Relaxed surfaces of Sm4HgS2 (Cmcm)

Miller indices refer to the conventional cell with roughly a = 4.1 Å, b = 13.2 Å, c = 14.0 Å. A slab's termination, or an adsorbate's site, needn't be the most stable one. Unless it was free, the lattice is the bulk crystal's, which may come from another functional.

A (130) slab with C added as an adsorbate (1 C, 6 Hg, 12 S and 24 Sm atoms, net moment 0.7 μB), relaxed in RPBE with the first 26 atoms held:
43
Lattice="9.0654 0 0 0 14.0945 0 0 0 23.5286" pbc="T T F"
Hg 8.639 10.571 6.53
Sm 2.717 10.571 6.837
S 3.416 7.864 7.058
Sm 6.122 8.662 7.11
Sm 6.122 12.48 7.11
S 3.416 13.278 7.058
S 7.129 0.924 7.623
S 7.129 6.123 7.623
Sm 0.748 7.079 7.688
Sm 0.748 14.062 7.688
Sm 4.405 1.583 8.172
Sm 4.405 5.465 8.172
Hg 1.87 3.524 8.36
Sm 7.78 3.524 8.502
Hg 5.897 10.571 9.497
Sm 0.001 10.571 9.59
Sm 3.387 8.678 9.955
Sm 3.387 12.464 9.955
S 0.666 7.905 10.239
S 0.666 13.237 10.239
Sm 7.046 0 10.514
Sm 7.046 7.047 10.514
S 4.361 0.857 10.789
S 4.361 6.19 10.789
Sm 1.64 1.631 11.074
Sm 1.64 5.416 11.074
Hg 8.191 3.505 11.559
Sm 5.032 3.576 11.627
Sm 6.324 10.543 12.511
Hg 3.171 10.538 12.641
Sm 0.702 12.482 12.845
Sm 0.588 8.592 12.86
Sm 4.225 6.948 13.392
S 6.924 7.93 13.403
S 7.041 13.095 13.357
Sm 4.369 14.065 13.359
Sm 8.19 1.436 13.878
C 4.944 4.789 13.886
S 1.498 6.178 13.934
S 1.785 0.83 13.977
Sm 7.381 5.242 14.038
Sm 2.712 3.687 14.22
Hg 5.623 2.623 14.851

A (130) slab with C added as an adsorbate (1 C, 6 Hg, 12 S and 24 Sm atoms, net moment 1.9 μB), relaxed in RPBE with the first 26 atoms held:
43
Lattice="9.0654 0 0 0 14.0945 0 0 0 23.5286" pbc="T T F"
Hg 8.639 10.571 6.53
Sm 2.717 10.571 6.837
S 3.416 7.864 7.058
Sm 6.122 8.662 7.11
Sm 6.122 12.48 7.11
S 3.416 13.278 7.058
S 7.129 0.924 7.623
S 7.129 6.123 7.623
Sm 0.748 7.079 7.688
Sm 0.748 14.062 7.688
Sm 4.405 1.583 8.172
Sm 4.405 5.465 8.172
Hg 1.87 3.524 8.36
Sm 7.78 3.524 8.502
Hg 5.897 10.571 9.497
Sm 0.001 10.571 9.59
Sm 3.387 8.678 9.955
Sm 3.387 12.464 9.955
S 0.666 7.905 10.239
S 0.666 13.237 10.239
Sm 7.046 0 10.514
Sm 7.046 7.047 10.514
S 4.361 0.857 10.789
S 4.361 6.19 10.789
Sm 1.64 1.631 11.074
Sm 1.64 5.416 11.074
Sm 5.028 3.509 11.439
Hg 8.196 3.549 11.531
C 3.673 9.108 12.595
Sm 5.914 10.373 12.558
Sm 1.064 8.693 12.845
Hg 2.961 11.224 12.833
Sm 0.344 12.666 12.879
Sm 4.372 7.052 13.345
Sm 4.177 0.055 13.352
S 7.11 7.981 13.37
S 6.759 13.137 13.436
Sm 7.852 1.639 13.904
Sm 8.043 5.445 13.919
S 1.5 0.86 13.965
S 1.691 6.22 13.95
Sm 2.302 3.503 14.198
Hg 5.447 3.606 14.512

A (130) slab with C added as an adsorbate (1 C, 6 Hg, 12 S and 24 Sm atoms, net moment 1.8 μB), relaxed in RPBE with the first 26 atoms held:
43
Lattice="9.0654 0 0 0 14.0945 0 0 0 23.5286" pbc="T T F"
Hg 8.639 10.571 6.53
Sm 2.717 10.571 6.837
S 3.416 7.864 7.058
Sm 6.122 8.662 7.11
Sm 6.122 12.48 7.11
S 3.416 13.278 7.058
S 7.129 0.924 7.623
S 7.129 6.123 7.623
Sm 0.748 7.079 7.688
Sm 0.748 14.062 7.688
Sm 4.405 1.583 8.172
Sm 4.405 5.465 8.172
Hg 1.87 3.524 8.36
Sm 7.78 3.524 8.502
Hg 5.897 10.571 9.497
Sm 0.001 10.571 9.59
Sm 3.387 8.678 9.955
Sm 3.387 12.464 9.955
S 0.666 7.905 10.239
S 0.666 13.237 10.239
Sm 7.046 0 10.514
Sm 7.046 7.047 10.514
S 4.361 0.857 10.789
S 4.361 6.19 10.789
Sm 1.64 1.631 11.074
Sm 1.64 5.416 11.074
Sm 5.021 3.524 11.465
Hg 8.199 3.524 11.53
C 8.559 10.571 11.983
Sm 6.384 10.571 12.58
Hg 3.19 10.571 12.723
Sm 0.554 8.679 12.847
Sm 0.554 12.463 12.847
Sm 4.24 0.008 13.334
Sm 4.24 7.04 13.334
S 6.914 7.926 13.501
S 6.914 13.216 13.501
Sm 7.959 1.649 13.937
Sm 7.959 5.398 13.937
S 1.598 0.833 13.97
S 1.598 6.214 13.97
Sm 2.322 3.524 14.2
Hg 5.45 3.523 14.54

A (130) slab with O added as an adsorbate (6 Hg, 1 O, 12 S and 24 Sm atoms, net moment 1.9 μB), relaxed in RPBE with the first 26 atoms held:
43
Lattice="9.0654 0 0 0 14.0945 0 0 0 23.5286" pbc="T T F"
Hg 8.639 10.571 6.53
Sm 2.717 10.571 6.837
S 3.416 7.864 7.058
Sm 6.122 8.662 7.11
Sm 6.122 12.48 7.11
S 3.416 13.278 7.058
S 7.129 0.924 7.623
S 7.129 6.123 7.623
Sm 0.748 7.079 7.688
Sm 0.748 14.062 7.688
Sm 4.405 1.583 8.172
Sm 4.405 5.465 8.172
Hg 1.87 3.524 8.36
Sm 7.78 3.524 8.502
Hg 5.897 10.571 9.497
Sm 0.001 10.571 9.59
Sm 3.387 8.678 9.955
Sm 3.387 12.464 9.955
S 0.666 7.905 10.239
S 0.666 13.237 10.239
Sm 7.046 0 10.514
Sm 7.046 7.047 10.514
S 4.361 0.857 10.789
S 4.361 6.19 10.789
Sm 1.64 1.631 11.074
Sm 1.64 5.416 11.074
Sm 5.022 3.524 11.439
Hg 8.191 3.523 11.531
O 8.633 10.571 12.153
Sm 6.431 10.571 12.495
Hg 3.206 10.572 12.683
Sm 0.627 8.649 12.821
Sm 0.627 12.494 12.821
Sm 4.268 0 13.33
Sm 4.268 7.046 13.33
S 6.956 7.958 13.435
S 6.956 13.183 13.435
Sm 8.004 1.632 13.922
Sm 8.004 5.415 13.922
S 1.643 0.817 13.979
S 1.643 6.231 13.979
Sm 2.356 3.523 14.189
Hg 5.496 3.524 14.501

A (130) slab with O added as an adsorbate (6 Hg, 1 O, 12 S and 24 Sm atoms, net moment 1.1 μB), relaxed in RPBE with the first 26 atoms held:
43
Lattice="9.0654 0 0 0 14.0945 0 0 0 23.5286" pbc="T T F"
Hg 8.639 10.571 6.53
Sm 2.717 10.571 6.837
S 3.416 7.864 7.058
Sm 6.122 8.662 7.11
Sm 6.122 12.48 7.11
S 3.416 13.278 7.058
S 7.129 0.924 7.623
S 7.129 6.123 7.623
Sm 0.748 7.079 7.688
Sm 0.748 14.062 7.688
Sm 4.405 1.583 8.172
Sm 4.405 5.465 8.172
Hg 1.87 3.524 8.36
Sm 7.78 3.524 8.502
Hg 5.897 10.571 9.497
Sm 0.001 10.571 9.59
Sm 3.387 8.678 9.955
Sm 3.387 12.464 9.955
S 0.666 7.905 10.239
S 0.666 13.237 10.239
Sm 7.046 0 10.514
Sm 7.046 7.047 10.514
S 4.361 0.857 10.789
S 4.361 6.19 10.789
Sm 1.64 1.631 11.074
Sm 1.64 5.416 11.074
Sm 5.083 3.524 11.333
Hg 8.206 3.524 11.522
Sm 6.303 10.571 12.537
Hg 3.151 10.571 12.67
Sm 0.602 8.658 12.841
Sm 0.602 12.484 12.841
Sm 4.294 0.074 13.361
Sm 4.294 6.973 13.361
S 6.957 7.939 13.408
S 6.957 13.202 13.409
S 1.608 0.774 13.934
S 1.608 6.273 13.934
Sm 8 1.71 14.038
Sm 8 5.337 14.038
Sm 1.977 3.524 14.373
Hg 5.189 3.524 14.376
O 8.896 3.523 15.039

A (130) slab (6 Hg, 12 S and 24 Sm atoms, net moment 2 μB), relaxed in RPBE with the first 26 atoms held:
42
Lattice="9.0654 0 0 0 14.0945 0 0 0 23.5286" pbc="T T F"
Hg 8.639 10.571 6.53
Sm 2.717 10.571 6.837
S 3.416 7.864 7.058
Sm 6.122 8.662 7.11
Sm 6.122 12.48 7.11
S 3.416 13.278 7.058
S 7.129 0.924 7.623
S 7.129 6.123 7.623
Sm 0.748 7.079 7.688
Sm 0.748 14.062 7.688
Sm 4.405 1.583 8.172
Sm 4.405 5.465 8.172
Hg 1.87 3.524 8.36
Sm 7.78 3.524 8.502
Hg 5.897 10.571 9.497
Sm 0.001 10.571 9.59
Sm 3.387 8.678 9.955
Sm 3.387 12.464 9.955
S 0.666 7.905 10.239
S 0.666 13.237 10.239
Sm 7.046 0 10.514
Sm 7.046 7.047 10.514
S 4.361 0.857 10.789
S 4.361 6.19 10.789
Sm 1.64 1.631 11.074
Sm 1.64 5.416 11.074
Sm 5.024 3.524 11.448
Hg 8.197 3.524 11.531
Sm 6.31 10.571 12.527
Hg 3.155 10.571 12.686
Sm 0.622 8.629 12.855
Sm 0.621 12.513 12.855
Sm 4.269 0.017 13.337
Sm 4.269 7.03 13.337
S 6.961 7.97 13.401
S 6.961 13.172 13.401
Sm 7.967 1.618 13.919
Sm 7.967 5.429 13.919
S 1.605 0.815 13.969
S 1.605 6.232 13.969
Sm 2.304 3.524 14.194
Hg 5.451 3.524 14.513
